Relaxed structures from a DFT study of O at the asymmetric 52.2° grain boundary (3 -4 0)/(2 -11 10) (Σ75) in CsCl-type RuAl

They can include metastable forms and reference structures, such as a clean host or a free molecule. Learned potentials proposed many of the starting structures, and made any amorphous part.

A form of the boundary (Al157O12Ru157), relaxed in r2SCAN:
326
Lattice="8.9491 0 0.0008 -2.983 14.9152 -0.0116 4.3374 -4.0893 32.8219" pbc="T T T"
Ru 1.493 7.464 -0.006
Ru 4.473 7.452 -0.005
Al -0.018 5.387 0.243
Al 2.967 5.386 0.242
Al 5.957 5.383 0.225
Ru 1.476 3.301 0.521
Ru 4.448 3.302 0.51
Ru 7.442 3.309 0.526
Al -0.021 1.201 0.801
Al 2.971 1.194 0.825
Al 5.975 1.196 0.808
Ru -1.493 14.026 1.238
Ru 1.504 14.033 1.207
Ru 4.496 14.034 1.214
Al -0.006 11.916 1.495
Al 3.028 11.907 1.492
Al 5.99 11.899 1.507
Ru 4.507 9.807 1.849
Ru -1.472 9.818 1.915
Ru 1.488 9.834 1.869
Al -0.005 7.766 2.15
Al 2.972 7.776 2.157
Al 5.957 7.771 2.156
Ru 1.486 5.713 2.381
Ru 4.453 5.711 2.383
Ru 7.415 5.686 2.368
Al 0.021 3.611 2.539
Al 5.9 3.586 2.514
Al 2.946 3.601 2.555
Ru 1.433 1.488 2.869
Ru 4.497 1.49 2.87
Ru 7.471 1.521 2.903
Al 3.047 14.349 3.3
Al -0.007 14.364 3.326
Al 5.992 14.318 3.37
Ru 1.535 12.263 3.521
Ru -1.463 12.203 3.602
Ru 4.507 12.219 3.577
Al 3.033 10.13 3.84
Al 5.961 10.141 4.014
Al 0.071 10.156 4.031
Ru 1.497 8.035 4.347
Al -0.051 6.022 4.411
Ru 7.37 8.059 4.375
Al 2.948 5.985 4.506
Al 5.898 6.006 4.521
Ru 4.485 8.104 4.506
Ru 4.457 3.909 4.63
Ru 7.388 3.94 4.563
Al 2.921 1.815 4.681
Ru 1.406 3.929 4.696
Al 8.856 1.745 4.932
Al 6.077 1.752 4.892
Al 0.088 12.707 5.421
Ru 7.539 -0.365 5.543
Ru 4.605 -0.23 5.458
Al 2.985 12.564 5.507
Al 6.038 12.489 5.573
Ru 1.492 -0.222 5.731
O 0.84 9.642 5.713
Al -0.173 8.262 6.483
Ru 4.275 1.977 6.65
Al 2.916 8.057 6.552
Ru 6.038 3.723 6.682
Ru 8.613 3.761 6.661
Al 3.029 4.253 6.689
Ru 1.19 6.051 6.67
Ru 7.373 6.11 6.72
Ru 5.897 8.416 6.699
Ru 1.605 2.177 6.761
Ru 4.544 6.18 6.791
O 2.921 11.326 6.766
O -0.021 11.7 6.917
Ru 6.9 10.592 7.17
Al 1.297 10.501 7.374
Al 4.517 11.259 7.635
Ru 5.864 13.446 7.844
Al 6.47 -0.614 7.858
O 2.422 9.117 7.924
Al -0.658 13.027 7.889
Ru 8.117 1.447 8.048
O -0.215 9.351 7.96
Ru 4.002 -0.035 8.108
Al 1.478 0.464 8.468
Al 5.695 2.009 8.683
Ru 3.125 2.636 8.79
Al 0.703 3.344 8.919
Ru 7.186 4.151 8.863
Al 4.737 4.717 8.938
Ru 2.275 5.384 8.858
Ru 6.231 6.863 8.898
Al -0.186 6.133 9.011
O 1.588 11.279 9.055
Al 3.768 7.408 9.22
Ru 5.278 9.514 9.311
Al 7.748 8.907 9.388
Al 2.798 10.028 9.553
Al 6.581 11.673 9.71
Ru 4.127 12.356 9.934
Al 1.524 12.931 9.882
Ru 2.092 -1.194 10.181
Al 8.534 -0.429 10.199
Ru 6.081 0.146 10.25
Al 3.647 0.892 10.538
Ru 1.145 1.619 10.636
Al 7.63 2.291 10.643
Ru 5.157 3.055 10.82
Al 2.661 3.771 10.983
Ru 9.146 4.475 10.997
Al 6.661 5.179 11.098
Ru 4.193 5.83 11.149
Al 1.716 6.528 11.186
Ru 8.181 7.241 11.234
Al 5.695 7.904 11.371
Ru 3.197 8.586 11.473
Ru 7.197 9.993 11.613
Al 0.719 9.255 11.68
Al 4.709 10.632 11.731
Ru 2.242 11.342 11.922
Al -0.318 12.033 12.046
Ru 6.127 12.749 12.055
Al 6.636 -1.434 12.233
Ru 4.145 -0.843 12.279
Al 1.659 -0.084 12.488
Ru 8.115 0.634 12.516
Al 5.642 1.278 12.605
Ru 3.164 2.014 12.769
Al 9.626 2.731 12.868
Ru 7.144 3.414 12.931
Al 4.658 4.133 13.07
Ru 2.174 4.839 13.169
Al 8.624 5.535 13.232
Ru 6.158 6.23 13.332
Al 3.681 6.906 13.425
Ru 1.201 7.575 13.499
Al 7.663 8.303 13.576
Ru 5.175 8.988 13.686
Al 2.668 9.66 13.817
Ru 0.18 10.376 13.904
Al 6.639 11.073 13.957
Ru 4.144 11.751 14.075
Al 1.665 12.455 14.214
Ru 2.153 -1.775 14.318
Al 8.618 -1.077 14.377
Ru 6.136 -0.368 14.527
Al 3.655 0.297 14.603
Ru 10.114 1.018 14.741
Al 7.639 1.722 14.807
Ru 5.152 2.394 14.91
Al 2.667 3.108 15.03
Ru 9.13 3.817 15.12
Al 6.643 4.504 15.2
Ru 4.165 5.209 15.323
Al 1.676 5.909 15.425
Ru 8.134 6.603 15.502
Al 5.654 7.31 15.602
Ru 3.175 7.993 15.704
Al 0.688 8.679 15.779
Ru 7.144 9.392 15.881
Al 4.661 10.08 15.968
Ru 2.174 10.775 16.106
Al -0.313 11.47 16.193
Ru 6.14 12.163 16.274
Al 3.662 12.858 16.398
Ru 4.164 -1.337 16.537
Al 10.616 -0.644 16.618
Ru 8.129 0.051 16.705
Al 5.643 0.746 16.844
Ru 3.159 1.434 16.93
Al 9.616 2.147 17.032
Ru 7.129 2.832 17.107
Al 4.65 3.516 17.209
Ru 2.169 4.223 17.309
Al 8.628 4.917 17.386
Ru 6.139 5.617 17.488
Al 3.661 6.322 17.611
Ru 1.173 7.009 17.691
Al 7.636 7.718 17.781
Ru 5.151 8.432 17.901
Al 2.665 9.104 18.004
Ru 0.189 9.808 18.07
Al 6.649 10.529 18.208
Ru 4.168 11.193 18.284
Al 1.685 11.903 18.434
Ru 8.151 12.6 18.493
Al 8.638 -1.629 18.597
Ru 6.159 -0.926 18.736
Al 3.664 -0.247 18.854
Ru 10.123 0.45 18.907
Al 7.635 1.166 18.994
Ru 5.128 1.837 19.125
Al 2.641 2.523 19.235
Ru 9.103 3.251 19.312
Al 6.623 3.92 19.386
Ru 4.146 4.596 19.479
Al 1.679 5.291 19.579
Ru 8.129 5.987 19.642
Al 5.645 6.693 19.741
Ru 3.16 7.412 19.88
Al 0.677 8.095 19.943
Ru 7.139 8.812 20.042
Al 4.662 9.547 20.206
Ru 2.189 10.192 20.295
Al 8.644 10.91 20.323
Ru 6.158 11.669 20.532
Al 3.668 12.26 20.578
Ru 4.177 -1.923 20.756
Al 10.621 -1.208 20.765
Ru 8.062 -0.516 20.889
Al 5.595 0.194 21.08
Al 9.584 1.571 21.131
Ru 3.107 0.833 21.198
Ru 7.107 2.24 21.338
Al 4.609 2.922 21.44
Ru 2.122 3.585 21.577
Al 8.588 4.298 21.625
Ru 6.11 4.996 21.662
Al 3.642 5.647 21.713
Ru 1.158 6.351 21.814
Al 7.643 7.055 21.828
Ru 5.147 7.771 21.991
Al 2.673 8.535 22.168
Ru 9.158 9.207 22.175
Al 6.656 9.934 22.273
Ru 4.222 10.68 22.561
Al 1.769 11.255 22.612
Ru 8.212 12.02 22.63
Al 8.779 -2.105 22.929
Ru 6.177 -1.531 22.877
Al 3.722 -0.847 23.101
Al 7.506 0.798 23.258
Al 2.556 1.919 23.423
Ru 5.026 1.312 23.5
Al 6.535 3.417 23.591
O 8.715 -0.453 23.756
Al 10.49 4.692 23.8
Ru 4.073 3.963 23.913
Al 5.567 6.109 23.873
Ru 3.117 6.675 23.949
Al 9.6 7.482 23.892
Ru 8.028 5.442 23.953
Ru 7.178 8.19 24.021
Al 4.608 8.817 24.128
Al 8.825 10.362 24.343
Ru 6.301 10.861 24.703
Ru 2.186 9.379 24.763
Al 10.961 -2.201 24.922
O 10.518 1.475 24.851
O 7.881 1.709 24.887
Ru 4.44 -2.62 24.968
Al 3.834 11.44 24.953
Al 5.787 -0.433 25.176
Al 9.006 0.325 25.437
Ru 3.404 0.234 25.641
O 10.325 -0.874 25.894
O 7.382 -0.5 26.045
Ru 5.76 4.646 26.02
Ru 4.406 2.41 26.112
Ru 2.93 4.715 26.091
Ru 9.113 4.775 26.141
Al 7.275 6.573 26.122
Ru 1.69 7.065 26.15
Ru 4.266 7.103 26.129
Ru 8.699 8.649 26.05
Ru 6.029 8.849 26.161
Al 10.477 2.564 26.329
Al 7.388 2.769 26.259
O 9.464 1.184 27.098
Ru 8.811 11.048 27.08
Al 4.265 -1.663 27.238
Al 7.318 -1.738 27.305
Ru 2.765 11.191 27.268
Al 10.216 -1.881 27.39
Ru 5.698 11.055 27.353
Al 1.448 9.081 27.879
Al 4.226 9.074 27.919
Ru 8.898 6.897 28.115
Al 7.382 9.011 28.13
Ru 2.916 6.886 28.248
Ru 5.846 6.917 28.181
Ru 5.818 2.722 28.305
Al 4.406 4.82 28.291
Al 7.356 4.841 28.305
Ru 2.934 2.767 28.436
Al 10.354 4.804 28.4
Ru 8.807 2.791 28.464
Al 4.342 0.685 28.797
Al 10.233 0.67 28.78
Al 7.271 0.695 28.971
Ru 5.796 -1.393 29.234
Ru 11.766 -1.377 29.209
Ru 8.768 -1.437 29.29
Al 4.311 -3.492 29.441
Al 7.256 -3.523 29.511
Al 10.31 -3.538 29.485
Ru 2.832 9.305 29.908
Ru 5.806 9.336 29.941
Ru 8.87 9.338 29.942
Al 4.404 7.24 30.297
Al 7.358 7.225 30.256
Al 10.283 7.215 30.272
Ru 2.889 5.14 30.443
Ru 5.85 5.115 30.428
Ru 8.818 5.113 30.43
Al 4.347 3.055 30.655
Al 7.331 3.05 30.654
Al 10.309 3.06 30.661
Ru 8.816 0.992 30.942
Ru 11.776 1.008 30.896
Ru 5.796 1.019 30.962
Al 4.313 -1.073 31.304
Al 7.275 -1.081 31.319
Al 10.31 -1.09 31.316
Ru 5.807 -3.208 31.597
Ru 8.8 -3.207 31.604
Ru 11.797 -3.2 31.573
Al 4.328 9.63 32.003
Al 7.333 9.632 31.986
Al 10.324 9.625 32.01
Ru 2.862 7.517 32.285
Ru 5.856 7.523 32.302
Ru 8.827 7.525 32.291
Al 4.347 5.443 32.586
Al 7.337 5.44 32.569
Al 10.321 5.439 32.568
Ru 2.846 3.368 32.81
